Relaxed surfaces of Sc3HfO4 (Cmmm)

Miller indices refer to the conventional cell with roughly a = 6.4 Å, b = 9.0 Å, c = 3.2 Å. A slab's termination, or an adsorbate's site, needn't be the most stable one. Unless it was free, the lattice is the bulk crystal's, which may come from another functional.

A (201) slab (5 Hf, 20 O and 15 Sc atoms), relaxed in r2SCAN with the first 8 atoms held:
40
Lattice="6.3136 0 0 0.0156 6.3136 0 0 0 24.0778" pbc="T T F"
Sc 0 0 12.039
Sc 3.157 0 12.039
O 1.528 1.524 11.965
O 4.784 1.534 12.039
Sc 0.008 3.157 12.039
Hf 3.165 3.157 12.039
O 1.546 4.78 12.039
O 4.802 4.79 12.113
O 4.738 4.726 6.633
O 4.654 1.468 7.466
O 1.48 4.65 7.466
Sc 6.173 3.109 7.597
Sc 3.234 3.226 7.55
Hf 6.042 6.027 7.562
Sc 3.124 6.165 7.597
O 1.466 1.462 7.666
Sc 1.523 1.52 9.748
O 2.995 2.988 9.75
Hf 4.664 4.653 9.749
O 3.05 0.038 9.842
Sc 4.669 1.574 9.769
O 0.046 3.05 9.842
Sc 1.585 4.665 9.769
O 0.002 0.002 9.852
O 6.284 3.264 14.236
O 3.279 6.275 14.236
O 6.328 6.312 14.226
Sc 4.744 1.649 14.309
Hf 1.665 1.661 14.329
O 3.334 3.326 14.328
Sc 1.661 4.74 14.309
Sc 4.806 4.794 14.33
O 4.863 4.851 16.412
Sc 3.205 0.148 16.481
Hf 0.287 0.287 16.516
Sc 3.095 3.087 16.528
Sc 0.156 3.205 16.481
O 4.85 1.664 16.612
O 1.676 4.845 16.612
O 1.591 1.587 17.444

A (110) slab (3 Hf, 12 O and 9 Sc atoms), relaxed in r2SCAN with the first 8 atoms held:
24
Lattice="3.0867 0 0 0 5.5076 0 0 0 29.3587" pbc="T T F"
O 0 5.466 12.735
O 1.543 2.598 12.784
Sc 0 1.712 14.007
Sc 1.543 4.466 14.007
O 1.543 0.826 15.229
O 0 3.466 15.278
Sc 1.543 2.568 16.624
Hf 0 5.322 16.624
O 1.543 0.876 7.854
O 0 3.616 7.863
Sc 0 5.435 8.626
Sc 1.543 2.682 8.66
O 0 1.784 10.092
O 1.543 4.554 10.053
Sc 1.543 0.84 11.444
Hf 0 3.608 11.488
O 0 1.74 17.956
O 1.543 4.244 17.996
Sc 1.543 0.655 19.103
Sc 0 3.462 19.33
O 1.543 2.451 20.386
O 0 5.321 20.423
Hf 0 1.644 21.87
Sc 1.543 4.373 21.863

A (120) slab (6 Hf, 24 O and 18 Sc atoms), relaxed in r2SCAN with the first 20 atoms held:
48
Lattice="3.0867 0 0 0 15.7087 0 0 0 27.7869" pbc="T T F"
Hf 0 2.531 12.028
O 0 6.423 11.976
Sc 0 10.386 12.028
O 0 14.349 12.08
Sc 1.543 5.128 12.945
O 1.543 9.143 12.885
Sc 1.543 12.982 12.945
O 1.543 1.113 13.006
O 0 11.616 13.811
O 0 3.833 13.915
Hf 0 7.724 13.863
Sc 0 15.578 13.863
O 1.543 14.336 14.72
Sc 1.543 2.466 14.781
O 1.543 6.305 14.841
Sc 1.543 10.321 14.781
O 0 1.1 15.647
Sc 0 5.063 15.698
Hf 0 12.917 15.698
O 0 9.025 15.75
O 1.543 0.404 8.049
Sc 0 14.784 8.045
O 0 3.399 8.549
O 1.543 13.326 8.595
Sc 1.543 2.203 8.986
O 1.543 6.202 9.548
Sc 0 4.969 9.853
Hf 0 12.978 10.166
O 0 1.282 10.353
O 0 8.926 10.563
O 1.543 3.746 10.908
Sc 1.543 7.719 10.887
Sc 1.543 15.46 10.95
O 1.543 11.666 11.184
O 1.543 3.842 16.519
Sc 1.543 7.682 16.534
O 1.543 11.467 16.612
Sc 1.543 15.566 16.726
O 0 6.434 17.432
Hf 0 2.548 17.574
Sc 0 10.285 17.585
O 0 14.301 17.564
Sc 1.543 12.901 18.242
O 1.543 8.968 18.293
Sc 1.543 5.1 18.513
O 0 11.722 19.261
Hf 0 7.802 19.478
Sc 1.543 10.325 20.148
